Relaxed structures: Ti2CAs

The amount of Al in Ti2CAs was varied, by putting it in place of one As atom in cells of 72, 32 and 16 atoms. In each cell the atoms and the lattice relaxed.

Ti2CAs (P63/mmc), relaxed in PBEsol (our DFT code):
{"group": "P6_3/mmc", "cell": {"a": 3.148, "c": 12.027}, "sites": [["As", "2c", "1/3", "2/3", 0.25], ["C", "2a", 0, 0, 0], ["Ti", "4f", "1/3", "2/3", 0.5939]]}

Ti2CAs (P63/mmc), relaxed in AM05 (Quantum ESPRESSO):
{"group": "P6_3/mmc", "cell": {"a": 3.143, "c": 12.053}, "sites": [["As", "2c", "1/3", "2/3", 0.25], ["C", "2a", 0, 0, 0], ["Ti", "4f", "1/3", "2/3", 0.5937]]}

Ti2CAs (P63/mmc), relaxed in LAK (VASP):
{"group": "P6_3/mmc", "cell": {"a": 3.237, "c": 11.968}, "sites": [["As", "2c", "1/3", "2/3", 0.25], ["C", "2a", 0, 0, 0], ["Ti", "4f", "1/3", "2/3", 0.5961]]}

Ti2CAs (P63/mmc), relaxed in OFR2 (VASP):
{"group": "P6_3/mmc", "cell": {"a": 3.191, "c": 11.919}, "sites": [["As", "2c", "1/3", "2/3", 0.25], ["C", "2a", 0, 0, 0], ["Ti", "4f", "1/3", "2/3", 0.5952]]}

Ti2CAs (P63/mmc), relaxed in HSE06 (our DFT code):
{"group": "P6_3/mmc", "cell": {"a": 3.178, "c": 11.905}, "sites": [["As", "2c", "1/3", "2/3", 0.25], ["C", "2a", 0, 0, 0], ["Ti", "4f", "1/3", "2/3", 0.5949]]}

Al substituting for As in Ti2CAs (P63/mmc), 5.56% Al, relaxed in r2SCAN (our DFT code):
{"group": "P-6m2", "cell": {"a": 9.556, "c": 12.081}, "sites": [["Al", "1a", 0, 0, 0], ["As", "1c", "1/3", "2/3", 0], ["As", "1e", "2/3", "1/3", 0], ["As", "3k", 0.1123, 0.5562, 0.5], ["As", "3k", 0.1125, 0.225, 0.5], ["As", "3k", 0.4465, 0.2233, 0.5], ["As", "6l", 0.0021, 0.3266, 0], ["C", "6n", 0.2225, 0.4449, 0.2517], ["C", "6n", 0.2233, 0.1116, 0.2547], ["C", "6n", 0.5558, 0.1117, 0.2497], ["Ti", "2g", 0, 0, 0.3494], ["Ti", "2h", "1/3", "2/3", 0.345], ["Ti", "2i", "2/3", "1/3", 0.3442], ["Ti", "6n", 0.1113, 0.5556, 0.1555], ["Ti", "6n", 0.112, 0.2239, 0.1634], ["Ti", "6n", 0.4422, 0.2211, 0.1564], ["Ti", "12o", 0.3352, 0, 0.3464]]}

Al substituting for As in Ti2CAs (P63/mmc), 5.56% Al, relaxed in PBEsol (our DFT code):
{"group": "P-6m2", "cell": {"a": 9.412, "c": 12.132}, "sites": [["Al", "1a", 0, 0, 0], ["As", "1c", "1/3", "2/3", 0], ["As", "1e", "2/3", "1/3", 0], ["As", "3k", 0.1121, 0.5561, 0.5], ["As", "3k", 0.1124, 0.2249, 0.5], ["As", "3k", 0.4465, 0.2233, 0.5], ["As", "6l", 0.0024, 0.3271, 0], ["C", "6n", 0.2226, 0.4452, 0.2517], ["C", "6n", 0.2231, 0.1116, 0.2542], ["C", "6n", 0.5558, 0.1116, 0.2498], ["Ti", "2g", 0, 0, 0.3482], ["Ti", "2h", "1/3", "2/3", 0.3444], ["Ti", "2i", "2/3", "1/3", 0.3434], ["Ti", "6n", 0.111, 0.5555, 0.1564], ["Ti", "6n", 0.1119, 0.2238, 0.1634], ["Ti", "6n", 0.4423, 0.2212, 0.1572], ["Ti", "12o", 0, 0.335, 0.3454]]}

Al substituting for As in Ti2CAs (P63/mmc), 5.56% Al, relaxed in HSE06 (our DFT code):
{"group": "P-6m2", "cell": {"a": 9.481, "c": 12.049}, "sites": [["Al", "1a", 0, 0, 0], ["As", "1c", "1/3", "2/3", 0], ["As", "1e", "2/3", "1/3", 0], ["As", "3k", 0.1124, 0.5562, 0.5], ["As", "3k", 0.1125, 0.225, 0.5], ["As", "3k", 0.4464, 0.2232, 0.5], ["As", "6l", 0.0024, 0.3279, 0], ["C", "6n", 0.2223, 0.4446, 0.2519], ["C", "6n", 0.2232, 0.1116, 0.2546], ["C", "6n", 0.5559, 0.1118, 0.2499], ["Ti", "2g", 0, 0, 0.3491], ["Ti", "2h", "1/3", "2/3", 0.3449], ["Ti", "2i", "2/3", "1/3", 0.3441], ["Ti", "6n", 0.1114, 0.5557, 0.1559], ["Ti", "6n", 0.1121, 0.2242, 0.1635], ["Ti", "6n", 0.442, 0.221, 0.1567], ["Ti", "12o", 0, 0.3353, 0.3462]]}

Al substituting for As in Ti2CAs (P63/mmc), 12.5% Al, relaxed in r2SCAN (our DFT code):
{"group": "P-6m2", "cell": {"a": 6.337, "c": 12.236}, "sites": [["Al", "1a", 0, 0, 0], ["As", "1f", "2/3", "1/3", 0.5], ["As", "3j", 0.002, 0.501, 0], ["As", "3k", 0.1661, 0.3323, 0.5], ["C", "2h", "1/3", "2/3", 0.2554], ["C", "6n", 0.335, 0.1675, 0.2542], ["Ti", "2g", 0, 0, 0.3475], ["Ti", "2i", "2/3", "1/3", 0.1601], ["Ti", "6n", 0.168, 0.336, 0.1629], ["Ti", "6n", 0.5005, 0.001, 0.3483]]}

Al substituting for As in Ti2CAs (P63/mmc), 12.5% Al, relaxed in PBEsol (our DFT code):
{"group": "P-6m2", "cell": {"a": 6.25, "c": 12.26}, "sites": [["Al", "1a", 0, 0, 0], ["As", "1f", "2/3", "1/3", 0.5], ["As", "3j", 0.0025, 0.5012, 0], ["As", "3k", 0.1658, 0.3316, 0.5], ["C", "2h", "1/3", "2/3", 0.2552], ["C", "6n", 0.335, 0.1675, 0.2536], ["Ti", "2g", 0, 0, 0.3465], ["Ti", "2i", "2/3", "1/3", 0.1602], ["Ti", "6n", 0.1681, 0.3363, 0.1629], ["Ti", "6n", 0.5004, 0.0008, 0.3472]]}

Al substituting for As in Ti2CAs (P63/mmc), 12.5% Al, relaxed in HSE06 (our DFT code):
{"group": "P-6m2", "cell": {"a": 6.287, "c": 12.207}, "sites": [["Al", "1a", 0, 0, 0], ["As", "1f", "2/3", "1/3", 0.5], ["As", "3j", 0.0021, 0.501, 0], ["As", "3k", 0.1661, 0.3322, 0.5], ["C", "2h", "1/3", "2/3", 0.2557], ["C", "6n", 0.3352, 0.1676, 0.2544], ["Ti", "2g", 0, 0, 0.3475], ["Ti", "2i", "2/3", "1/3", 0.1609], ["Ti", "6n", 0.168, 0.336, 0.1634], ["Ti", "6n", 0.5005, 0.0009, 0.3483]]}

Al substituting for As in Ti2CAs (P63/mmc), 25% Al, relaxed in r2SCAN (our DFT code):
16
Lattice="3.1612 0 0 -1.5806 2.7377 0 0 0 24.8489" pbc="T T T"
Ti 1.581 0.913 0.851
Al 0 1.825 3.106
Ti 1.581 0.913 5.362
C 0 0 6.477
Ti 0 1.825 7.618
As 1.581 0.913 9.506
Ti 0 1.825 11.367
C 0 0 12.511
Ti 1.581 0.913 13.651
As 0 1.825 15.531
Ti 1.581 0.913 17.41
C 0 0 18.551
Ti 0 1.825 19.694
As 1.581 0.913 21.555
Ti 0 1.825 23.443
C 0 0 24.584

Al substituting for As in Ti2CAs (P63/mmc), 25% Al, relaxed in PBEsol (our DFT code):
16
Lattice="3.1186 0 0 -1.5593 2.7008 0 0 0 24.9069" pbc="T T T"
Ti 1.559 0.9 0.863
Al 0 1.801 3.113
Ti 1.559 0.9 5.364
C 0 0 6.473
Ti 0 1.801 7.61
As 1.559 0.9 9.518
Ti 0 1.801 11.398
C 0 0 12.536
Ti 1.559 0.9 13.672
As 0 1.801 15.567
Ti 1.559 0.9 17.462
C 0 0 18.598
Ti 0 1.801 19.735
As 1.559 0.9 21.615
Ti 0 1.801 23.524
C 0 0 24.661

Al substituting for As in Ti2CAs (P63/mmc), 25% Al, relaxed in AM05 (Quantum ESPRESSO):
16
Lattice="3.1128 0 0 -1.5564 2.6957 0 0 0 24.9651" pbc="T T T"
Ti 1.556 0.899 0.87
Al 0 1.797 3.121
Ti 1.556 0.899 5.371
C 0 0 6.482
Ti 0 1.797 7.619
As 1.556 0.899 9.537
Ti 0 1.797 11.428
C 0 0 12.565
Ti 1.556 0.899 13.701
As 0 1.797 15.603
Ti 1.556 0.899 17.505
C 0 0 18.642
Ti 0 1.797 19.779
As 1.556 0.899 21.67
Ti 0 1.797 23.587
C 0 0 24.724

Al substituting for As in Ti2CAs (P63/mmc), 25% Al, relaxed in LAK (VASP):
16
Lattice="3.192 0 0 -1.596 2.7644 0 0 0 24.9438" pbc="T T T"
Ti 1.596 0.921 0.868
Al 0 1.843 3.118
Ti 1.596 0.921 5.368
C 0 0 6.499
Ti 0 1.843 7.651
As 1.596 0.921 9.533
Ti 0 1.843 11.396
C 0 0 12.554
Ti 1.596 0.921 13.71
As 0 1.843 15.59
Ti 1.596 0.921 17.47
C 0 0 18.626
Ti 0 1.843 19.784
As 1.596 0.921 21.646
Ti 0 1.843 23.529
C 0 0 24.681

Al substituting for As in Ti2CAs (P63/mmc), 25% Al, relaxed in OFR2 (VASP):
16
Lattice="3.151 0 0 -1.5755 2.7288 0 0 0 24.7744" pbc="T T T"
Ti 1.576 0.91 0.861
Al 0 1.819 3.097
Ti 1.576 0.91 5.332
C 0 0 6.45
Ti 0 1.819 7.592
As 1.576 0.91 9.472
Ti 0 1.819 11.327
C 0 0 12.47
Ti 1.576 0.91 13.611
As 0 1.819 15.484
Ti 1.576 0.91 17.357
C 0 0 18.498
Ti 0 1.819 19.641
As 1.576 0.91 21.496
Ti 0 1.819 23.376
C 0 0 24.518

Al substituting for As in Ti2CAs (P63/mmc), 25% Al, relaxed in HSE06 (our DFT code):
16
Lattice="3.1413 0 0 -1.5706 2.7204 0 0 0 24.7373" pbc="T T T"
Ti 1.571 0.907 0.842
Al 0 1.814 3.092
Ti 1.571 0.907 5.342
C 0 0 6.447
Ti 0 1.814 7.589
As 1.571 0.907 9.466
Ti 0 1.814 11.316
C 0 0 12.455
Ti 1.571 0.907 13.591
As 0 1.814 15.461
Ti 1.571 0.907 17.33
C 0 0 18.467
Ti 0 1.814 19.606
As 1.571 0.907 21.455
Ti 0 1.814 23.332
C 0 0 24.475
